Relaxed structures: Immm Sr2PdO3(001) on F-43m GaAs(110)

5 cells of Sr2PdO3(001) on 3 of GaAs(110), with [010] along [1-10]; the film is strained by +0.1% and −3.6% in the plane and +1.1% along its normal. The learned potential PET-MAD placed the film on the substrate, for up to three pairs of terminations. DFT then relaxed up to 6 Å on each side of the interface, with the rest of the substrate held and the rest of the film rigid, and the same atoms of each slab alone.

The interface (36 As, 36 Ga, 60 O, 20 Pd and 40 Sr atoms), relaxed in r2SCAN+rVV10:
192
Lattice="3.9949 0 0 0 16.9491 0 0 0 64" pbc="T T F"
As 3.987 1.229 7.58
As 3.987 6.878 7.58
As 3.987 12.528 7.58
Ga 1.99 2.421 8.249
Ga 1.99 8.071 8.249
Ga 1.99 13.72 8.249
Ga 3.994 0.015 9.734
Ga 3.994 5.665 9.734
Ga 3.994 11.314 9.734
As 1.995 4.246 9.834
As 1.995 9.896 9.834
As 1.995 15.546 9.834
As 3.994 1.387 11.799
Ga 1.997 2.811 11.831
As 3.994 7.037 11.799
Ga 1.997 8.46 11.831
As 3.994 12.687 11.799
Ga 1.997 14.11 11.831
Ga 0 0 13.813
As 1.998 4.237 13.813
Ga 0 5.65 13.813
As 1.998 9.887 13.813
Ga 0 11.299 13.813
As 1.998 15.537 13.813
As 0 1.412 15.81
Ga 1.998 2.825 15.81
As 0 7.062 15.81
Ga 1.998 8.475 15.81
As 0 12.712 15.81
Ga 1.998 14.124 15.81
Ga 0 0 17.808
As 1.998 4.237 17.808
Ga 0 5.65 17.808
As 1.998 9.887 17.808
Ga 0 11.299 17.808
As 1.998 15.537 17.808
As 0 1.412 19.805
Ga 1.998 2.825 19.805
As 0 7.062 19.805
Ga 1.998 8.475 19.805
As 0 12.712 19.805
Ga 1.998 14.124 19.805
Ga 0 0 21.803
As 1.998 4.237 21.803
Ga 0 5.65 21.803
As 1.998 9.887 21.803
Ga 0 11.299 21.803
As 1.998 15.537 21.803
As 0 1.412 23.8
Ga 1.998 2.825 23.8
As 0 7.062 23.8
Ga 1.998 8.475 23.8
As 0 12.712 23.8
Ga 1.998 14.124 23.8
Ga 0.002 0.004 25.802
As 1.999 4.228 25.819
Ga 0.002 5.651 25.801
As 1.999 9.861 25.822
Ga 0.002 11.281 25.785
As 1.999 15.532 25.807
As 0.003 1.429 27.821
As 0.003 7.062 27.828
As 0.003 12.721 27.784
Ga 2.001 14.138 27.829
Ga 2.001 2.853 27.862
Ga 2.001 8.494 27.878
Ga 0.003 10.948 29.428
Ga 0.004 5.262 29.456
Ga 0.004 16.597 29.475
As 2.001 4.025 30.032
As 2.001 9.743 30.007
As 2.001 15.344 29.958
O 0.016 0.225 32.884
O 0.017 6.978 32.934
O 0.016 10.39 32.942
Sr 2.013 1.892 33.025
O 0.016 3.602 32.98
O 0.016 13.753 32.98
Sr 2.014 5.253 33.111
Sr 2.014 8.64 33.077
Sr 2.013 12.046 33.064
Sr 2.014 15.412 33.121
O 2.014 3.481 34.949
O 2.014 10.276 34.946
O 2.014 0.117 34.951
Pd 0.016 0.257 34.952
Pd 0.016 3.611 35.006
O 2.014 6.878 34.972
Pd 0.017 7 34.985
Pd 0.016 10.416 34.981
O 2.014 13.643 34.967
Pd 0.017 13.771 35.01
Sr 2.014 1.869 36.884
Sr 2.014 5.253 36.895
Sr 2.014 8.652 36.884
Sr 2.014 12.035 36.896
Sr 2.014 15.432 36.885
O 0.017 0.211 37.025
O 0.017 6.988 37.049
O 0.017 3.593 37.071
O 0.017 10.374 37.05
O 0.017 13.767 37.072
O 2.014 1.899 39.367
O 2.014 5.289 39.367
O 2.014 8.678 39.367
O 2.014 12.068 39.367
O 2.014 15.458 39.367
Sr 0.017 0.173 39.52
Sr 0.017 3.563 39.52
Sr 0.017 6.952 39.52
Sr 0.017 10.342 39.52
Sr 0.017 13.732 39.52
O 0.012 1.797 41.438
Pd 2.012 1.928 41.425
O 0.012 5.187 41.438
Pd 2.012 5.318 41.425
O 0.012 8.577 41.438
Pd 2.012 8.708 41.425
O 0.012 11.966 41.438
Pd 2.012 12.098 41.425
O 0.012 15.356 41.438
Pd 2.012 15.488 41.425
Sr 0.015 0.172 43.336
Sr 0.015 3.562 43.336
Sr 0.015 6.952 43.336
Sr 0.015 10.342 43.336
Sr 0.015 13.732 43.336
O 2.014 1.899 43.487
O 2.014 5.289 43.487
O 2.014 8.679 43.487
O 2.014 12.068 43.487
O 2.014 15.458 43.487
O 0.016 0.204 45.827
O 0.016 3.594 45.827
O 0.016 6.984 45.827
O 0.016 10.373 45.827
O 0.016 13.763 45.827
Sr 2.015 1.868 45.98
Sr 2.015 5.258 45.98
Sr 2.015 8.647 45.98
Sr 2.015 12.037 45.98
Sr 2.015 15.427 45.98
O 2.01 0.102 47.898
Pd 0.014 0.234 47.884
O 2.01 3.492 47.898
Pd 0.014 3.623 47.884
O 2.01 6.882 47.898
Pd 0.014 7.013 47.884
O 2.01 10.272 47.898
Pd 0.014 10.403 47.884
O 2.01 13.661 47.898
Pd 0.014 13.793 47.884
Sr 2.013 1.867 49.796
Sr 2.013 5.257 49.796
Sr 2.013 8.647 49.796
Sr 2.013 12.037 49.796
Sr 2.013 15.427 49.796
O 0.016 0.204 49.947
O 0.016 3.594 49.947
O 0.016 6.984 49.947
O 0.016 10.374 49.947
O 0.016 13.763 49.947
O 2.016 1.9 52.268
O 2.016 5.29 52.268
O 2.016 8.68 52.268
O 2.016 12.07 52.268
O 2.016 15.46 52.268
Sr 0.014 0.171 52.433
Sr 0.014 3.561 52.433
Sr 0.014 6.951 52.433
Sr 0.014 10.341 52.433
Sr 0.014 13.731 52.433
Pd 2.014 1.926 54.323
Pd 2.014 5.316 54.323
Pd 2.014 8.706 54.323
Pd 2.014 12.096 54.323
Pd 2.014 15.486 54.323
O 0.016 1.789 54.387
O 0.016 5.179 54.387
O 0.016 8.569 54.387
O 0.016 11.959 54.387
O 0.016 15.349 54.387
Sr 0.017 0.171 56.247
Sr 0.017 3.561 56.247
Sr 0.017 6.951 56.247
Sr 0.017 10.341 56.247
Sr 0.017 13.731 56.247
O 2.014 1.903 56.366
O 2.014 5.292 56.366
O 2.014 8.682 56.366
O 2.014 12.072 56.366
O 2.014 15.462 56.366

The strained slab of Immm Sr2PdO3(001) alone (60 O, 20 Pd and 40 Sr atoms), relaxed in r2SCAN+rVV10:
120
Lattice="3.9949 0 0 0 16.9491 0 0 0 38.4" pbc="T T F"
O 0.019 0.203 7.482
O 0.019 3.593 7.482
O 0.019 6.984 7.481
O 0.019 10.372 7.481
O 0.019 13.762 7.482
Sr 2.017 1.863 7.631
Sr 2.017 5.253 7.632
Sr 2.017 8.643 7.631
Sr 2.017 12.033 7.632
Sr 2.017 15.422 7.632
O 2.017 0.097 9.488
Pd 0.019 0.227 9.528
O 2.017 3.486 9.488
Pd 0.019 3.617 9.528
O 2.017 6.875 9.488
Pd 0.019 7.008 9.528
O 2.017 10.268 9.488
Pd 0.019 10.396 9.528
O 2.017 13.657 9.488
Pd 0.019 13.786 9.528
Sr 2.017 1.868 11.433
Sr 2.017 5.258 11.433
Sr 2.017 8.647 11.433
Sr 2.017 12.037 11.433
Sr 2.017 15.427 11.433
O 0.019 0.205 11.593
O 0.019 3.595 11.593
O 0.019 6.985 11.594
O 0.02 10.374 11.594
O 0.02 13.764 11.594
O 2.017 1.898 13.909
O 2.017 5.287 13.909
O 2.017 8.677 13.909
O 2.017 12.067 13.909
O 2.017 15.457 13.909
Sr 0.02 0.172 14.062
Sr 0.02 3.562 14.062
Sr 0.02 6.951 14.062
Sr 0.02 10.341 14.062
Sr 0.02 13.731 14.062
O 0.015 1.796 15.98
Pd 2.015 1.927 15.967
O 0.015 5.186 15.98
Pd 2.015 5.317 15.967
O 0.015 8.575 15.98
Pd 2.015 8.707 15.967
O 0.015 11.965 15.98
Pd 2.015 12.097 15.967
O 0.015 15.355 15.98
Pd 2.015 15.486 15.967
Sr 0.018 0.171 17.878
Sr 0.018 3.561 17.878
Sr 0.018 6.951 17.878
Sr 0.018 10.341 17.878
Sr 0.018 13.731 17.878
O 2.017 1.898 18.029
O 2.017 5.288 18.029
O 2.017 8.677 18.029
O 2.017 12.067 18.029
O 2.017 15.457 18.029
O 0.019 0.203 20.369
O 0.019 3.593 20.369
O 0.019 6.982 20.369
O 0.019 10.372 20.369
O 0.019 13.762 20.369
Sr 2.018 1.867 20.522
Sr 2.018 5.256 20.522
Sr 2.018 8.646 20.522
Sr 2.018 12.036 20.522
Sr 2.018 15.426 20.522
O 2.013 0.101 22.44
Pd 0.017 0.232 22.426
O 2.013 3.491 22.44
Pd 0.017 3.622 22.426
O 2.013 6.881 22.44
Pd 0.017 7.012 22.426
O 2.013 10.27 22.44
Pd 0.017 10.402 22.426
O 2.013 13.66 22.44
Pd 0.017 13.792 22.426
Sr 2.016 1.866 24.338
Sr 2.016 5.256 24.338
Sr 2.016 8.646 24.338
Sr 2.016 12.036 24.338
Sr 2.016 15.425 24.338
O 0.019 0.203 24.489
O 0.019 3.593 24.489
O 0.019 6.982 24.489
O 0.019 10.372 24.489
O 0.019 13.762 24.489
O 2.019 1.899 26.81
O 2.019 5.289 26.81
O 2.019 8.679 26.81
O 2.019 12.069 26.81
O 2.019 15.459 26.81
Sr 0.017 0.17 26.975
Sr 0.017 3.56 26.975
Sr 0.017 6.95 26.975
Sr 0.017 10.34 26.975
Sr 0.017 13.729 26.975
O 0.019 1.788 28.929
Pd 2.017 1.925 28.865
O 0.019 5.178 28.929
Pd 2.017 5.315 28.865
O 0.019 8.568 28.929
Pd 2.017 8.705 28.865
O 0.019 11.957 28.929
Pd 2.017 12.095 28.865
O 0.019 15.347 28.929
Pd 2.017 15.484 28.865
Sr 0.02 0.17 30.789
Sr 0.02 3.56 30.789
Sr 0.02 6.95 30.789
Sr 0.02 10.339 30.789
Sr 0.02 13.729 30.789
O 2.017 1.901 30.908
O 2.017 5.291 30.908
O 2.017 8.681 30.908
O 2.017 12.071 30.908
O 2.017 15.461 30.908
